Relaxed crystal structures

Sr3Ta4O12F2 (R-3m), relaxed in r2SCAN:
{"group": "R-3m", "cell": {"a": 7.529, "c": 18.01}, "sites": [["Sr", "9d", 0.5, 0, 0.5], ["Ta", "3b", 0, 0, 0.5], ["Ta", "9e", 0.5, 0, 0], ["O", "18h", 0.121, 0.879, 0.6892], ["O", "18h", 0.1277, 0.8723, 0.4404], ["F", "6c", 0, 0, 0.1238]]}

Cs2SrTaO3F3 (R3m), relaxed in r2SCAN:
{"group": "R3m", "cell": {"a": 6.329, "c": 15.68}, "sites": [["Cs", "3a", 0, 0, 0], ["Cs", "3a", 0, 0, 0.4978], ["Sr", "3a", 0, 0, 0.2407], ["Ta", "3a", 0, 0, 0.7637], ["O", "9b", 0.1494, 0.8506, 0.8183], ["F", "9b", 0.188, 0.812, 0.3349]]}

Rb2SrTaO3F3 (R3m), relaxed in r2SCAN:
{"group": "R3m", "cell": {"a": 6.229, "c": 15.419}, "sites": [["Rb", "3a", 0, 0, 0], ["Rb", "3a", 0, 0, 0.4983], ["Sr", "3a", 0, 0, 0.2396], ["Ta", "3a", 0, 0, 0.7607], ["O", "9b", 0.1521, 0.8479, 0.8152], ["F", "9b", 0.1882, 0.8118, 0.3302]]}

Na3SrTaO5 (P-1), relaxed in r2SCAN:
{"group": "P-1", "cell": {"a": 5.78, "b": 8.789, "c": 5.912, "alpha": 101.63, "beta": 101.25, "gamma": 108.58}, "sites": [["Ta", "2i", 0.1928, 0.1935, 0.0915], ["Sr", "2i", 0.3899, 0.395, 0.6918], ["Na", "1b", 0, 0, 0.5], ["Na", "1c", 0, 0.5, 0], ["Na", "2i", 0.5996, 0.0955, 0.7933], ["Na", "2i", 0.7849, 0.2642, 0.3664], ["O", "2i", 0.1566, 0.9626, 0.8835], ["O", "2i", 0.5253, 0.3124, 0.0496], ["O", "2i", 0.1757, 0.396, 0.294], ["O", "2i", 0.3707, 0.156, 0.3895], ["O", "2i", 0.0216, 0.2407, 0.8008]]}

SrTaOF5 (Pmmn), relaxed in r2SCAN:
{"group": "Pmmn", "origin": 2, "cell": {"a": 8.259, "b": 3.885, "c": 6.615}, "sites": [["Ta", "2a", 0.25, 0.25, 0.2537], ["Sr", "2b", 0.25, 0.75, 0.807], ["O", "2b", 0.25, 0.75, 0.2308], ["F", "2a", 0.25, 0.25, 0.5606], ["F", "4f", 0.4768, 0.25, 0.3395], ["F", "4f", 0.3878, 0.25, 0.9963]]}

CsSrTaO4 (Pnma), relaxed in r2SCAN:
{"group": "Pnma", "cell": {"a": 12.637, "b": 7.477, "c": 6.168}, "sites": [["Cs", "4a", 0, 0, 0], ["Sr", "4c", 0.2871, 0.25, 0.018], ["Ta", "4c", 0.1206, 0.25, 0.4673], ["O", "4c", 0.1388, 0.25, 0.7648], ["O", "4c", 0.478, 0.25, 0.1054], ["O", "8d", 0.1852, 0.0571, 0.3312]]}

Cs2SrTaO4F (Cmcm), relaxed in r2SCAN:
{"group": "Cmcm", "cell": {"a": 8.15, "b": 14.216, "c": 6.598}, "sites": [["Cs", "8g", 0.2388, 0.3934, 0.25], ["Sr", "4c", 0, 0.1281, 0.25], ["Ta", "4c", 0, 0.6761, 0.25], ["O", "8f", 0, 0.2483, 0.5208], ["O", "8g", 0.1892, 0.6034, 0.25], ["F", "4a", 0, 0, 0]]}

K2SrTaO4F (Cmcm), relaxed in r2SCAN:
{"group": "Cmcm", "cell": {"a": 7.947, "b": 13.496, "c": 6.428}, "sites": [["K", "8g", 0.2554, 0.3944, 0.25], ["Sr", "4c", 0, 0.1304, 0.25], ["Ta", "4c", 0, 0.6615, 0.25], ["O", "8f", 0, 0.2581, 0.5162], ["O", "8g", 0.1933, 0.5853, 0.25], ["F", "4a", 0, 0, 0]]}

K2SrTaO4F (Pnma), relaxed in r2SCAN:
{"group": "Pnma", "cell": {"a": 6.089, "b": 7.969, "c": 13.935}, "sites": [["K", "8d", 0.2399, 0.0007, 0.1676], ["Sr", "4c", 0.2725, 0.25, 0.3897], ["Ta", "4c", 0.2923, 0.25, 0.9265], ["O", "4c", 0.0931, 0.25, 0.5504], ["O", "4c", 0.1469, 0.25, 0.0429], ["O", "8d", 0.2224, 0.0587, 0.8569], ["F", "4c", 0.4947, 0.25, 0.2381]]}

Cs2SrTaO4F (P4/nmm), relaxed in r2SCAN:
{"group": "P4/nmm", "origin": 2, "cell": {"a": 8.076, "c": 6.659}, "sites": [["Cs", "4e", 0, 0, 0.5], ["Sr", "2c", 0.25, 0.25, 0.1307], ["Ta", "2a", 0.75, 0.25, 0], ["O", "8i", 0.25, 0.56, 0.1581], ["F", "2c", 0.25, 0.25, 0.4906]]}

KNaSrTaO4F (P21/c), relaxed in r2SCAN:
{"group": "P2_1/n", "cell": {"a": 7.749, "b": 5.876, "c": 13.571, "beta": 90.44}, "sites": [["Na", "4e", 0.0298, 0.2242, 0.1722], ["K", "4e", 0.5212, 0.2396, 0.1733], ["Sr", "4e", 0.2487, 0.2686, 0.3946], ["Ta", "4e", 0.2369, 0.2925, 0.9231], ["O", "4e", 0.3021, 0.1036, 0.5647], ["O", "4e", 0.2658, 0.1714, 0.0479], ["O", "4e", 0.0531, 0.154, 0.8595], ["O", "4e", 0.4365, 0.2553, 0.8497], ["F", "4e", 0.2274, 0.4859, 0.2358]]}

Cs5Sr2Ta2O8F3 (R-3m), relaxed in PBE0:
{"group": "R-3m", "cell": {"a": 6.519, "c": 41.405}, "sites": [["Cs", "3a", 0, 0, 0], ["Cs", "6c", 0, 0, 0.2018], ["Cs", "6c", 0, 0, 0.3927], ["Sr", "6c", 0, 0, 0.2953], ["Ta", "6c", 0, 0, 0.0882], ["O", "6c", 0, 0, 0.1322], ["O", "18h", 0.154, 0.846, 0.9278], ["F", "9e", 0.5, 0, 0]]}

Cs3K2Sr2Ta2O8F3 (C2/m), relaxed in PBE0:
{"group": "C2/m", "cell": {"a": 11.162, "b": 6.506, "c": 13.633, "beta": 105.99}, "sites": [["Cs", "2a", 0, 0, 0], ["Cs", "4i", 0.403, 0, 0.1917], ["K", "4i", 0.1701, 0, 0.6096], ["Sr", "4i", 0.2905, 0, 0.88], ["Ta", "4i", 0.1005, 0, 0.2803], ["O", "4i", 0.0685, 0, 0.7879], ["O", "4i", 0.1129, 0, 0.4158], ["O", "8j", 0.1728, 0.2325, 0.2399], ["F", "2b", 0, 0.5, 0], ["F", "4e", 0.25, 0.25, 0]]}

Cs3K2Sr2Ta2O8F3 (C2/m), relaxed in r2SCAN:
{"group": "C2/m", "cell": {"a": 11.118, "b": 6.478, "c": 13.622, "beta": 105.97}, "sites": [["Cs", "2a", 0, 0, 0], ["Cs", "4i", 0.4033, 0, 0.1908], ["K", "4i", 0.1687, 0, 0.6107], ["Sr", "4i", 0.2909, 0, 0.88], ["Ta", "4i", 0.1008, 0, 0.2808], ["O", "4i", 0.0688, 0, 0.7885], ["O", "4i", 0.1111, 0, 0.4164], ["O", "8j", 0.1739, 0.2339, 0.2407], ["F", "2b", 0, 0.5, 0], ["F", "4e", 0.25, 0.25, 0]]}

Cs3K2Sr2Ta2O8F3 (P21/c), relaxed in PBE0:
{"group": "P2_1/c", "cell": {"a": 13.523, "b": 6.455, "c": 11.249, "beta": 105.77}, "sites": [["Cs", "2a", 0, 0, 0], ["Cs", "4e", 0.193, 0.0015, 0.3952], ["K", "4e", 0.3937, 0.047, 0.7804], ["Sr", "4e", 0.1208, 0.5054, 0.2053], ["Ta", "4e", 0.2819, 0.002, 0.0902], ["O", "4e", 0.2118, 0.2134, 0.1447], ["O", "4e", 0.2404, 0.0023, 0.9178], ["O", "4e", 0.2435, 0.7504, 0.1466], ["O", "4e", 0.4178, 0.0595, 0.1513], ["F", "2c", 0, 0, 0.5], ["F", "4e", 0.004, 0.732, 0.745]]}

Cs2Rb3Sr2Ta2O8F3 (C2/m), relaxed in PBE0:
{"group": "C2/m", "cell": {"a": 11.095, "b": 6.491, "c": 14.212, "beta": 104.45}, "sites": [["Rb", "2a", 0, 0, 0], ["Rb", "4i", 0.3861, 0, 0.1652], ["Cs", "4i", 0.1831, 0, 0.6042], ["Sr", "4i", 0.2926, 0, 0.8854], ["Ta", "4i", 0.0944, 0, 0.2624], ["O", "4i", 0.0723, 0, 0.804], ["O", "4i", 0.109, 0, 0.3934], ["O", "8j", 0.1685, 0.2301, 0.2229], ["F", "2b", 0, 0.5, 0], ["F", "4e", 0.25, 0.25, 0]]}

Cs2Rb3Sr2Ta2O8F3 (P-1), relaxed in r2SCAN:
{"group": "P-1", "cell": {"a": 6.406, "b": 6.411, "c": 14.232, "alpha": 77.31, "beta": 90.18, "gamma": 120.51}, "sites": [["Rb", "1a", 0, 0, 0], ["Rb", "2i", 0.609, 0.2207, 0.164], ["Cs", "2i", 0.1888, 0.3801, 0.3947], ["Sr", "2i", 0.2944, 0.5878, 0.1148], ["Ta", "2i", 0.9082, 0.8186, 0.2625], ["O", "2i", 0.8797, 0.7644, 0.3948], ["O", "2i", 0.0254, 0.1539, 0.2039], ["O", "2i", 0.1243, 0.7381, 0.2175], ["O", "2i", 0.6082, 0.6294, 0.2205], ["F", "1d", 0.5, 0, 0], ["F", "1c", 0, 0.5, 0], ["F", "1e", 0.5, 0.5, 0]]}

Cs2Rb3Sr2Ta2O8F3 (C2), relaxed in r2SCAN:
{"group": "C2", "cell": {"a": 11.135, "b": 6.359, "c": 14.184, "beta": 105.1}, "sites": [["Cs", "4c", 0.204, 0, 0.6049], ["Rb", "2a", 0, 0.9688, 0], ["Rb", "4c", 0.1103, 0.4776, 0.8353], ["Sr", "4c", 0.2048, 0.4756, 0.114], ["Ta", "4c", 0.0881, 0.9818, 0.2617], ["O", "4c", 0.0821, 0.9342, 0.7857], ["O", "4c", 0.1226, 0.2505, 0.2233], ["O", "4c", 0.1383, 0.9514, 0.3945], ["O", "4c", 0.1707, 0.7887, 0.2026], ["F", "2a", 0, 0.52, 0], ["F", "4c", 0.2229, 0.193, 0.0025]]}

Cs2Rb3Sr2Ta2O8F3 (C2), relaxed in r2SCAN:
{"group": "C2", "cell": {"a": 11.22, "b": 6.427, "c": 13.776, "beta": 105.56}, "sites": [["Rb", "4c", 0.2162, 0.005, 0.6054], ["Rb", "2a", 0, 0.953, 0], ["Cs", "4c", 0.1065, 0.4674, 0.814], ["Sr", "4c", 0.2047, 0.4615, 0.1163], ["Ta", "4c", 0.0883, 0.9697, 0.2721], ["O", "4c", 0.0843, 0.9774, 0.7668], ["O", "4c", 0.1462, 0.2238, 0.2375], ["O", "4c", 0.1504, 0.9098, 0.4058], ["O", "4c", 0.1395, 0.7618, 0.1984], ["F", "2a", 0, 0.4816, 0], ["F", "4c", 0.2279, 0.181, 0.0036]]}
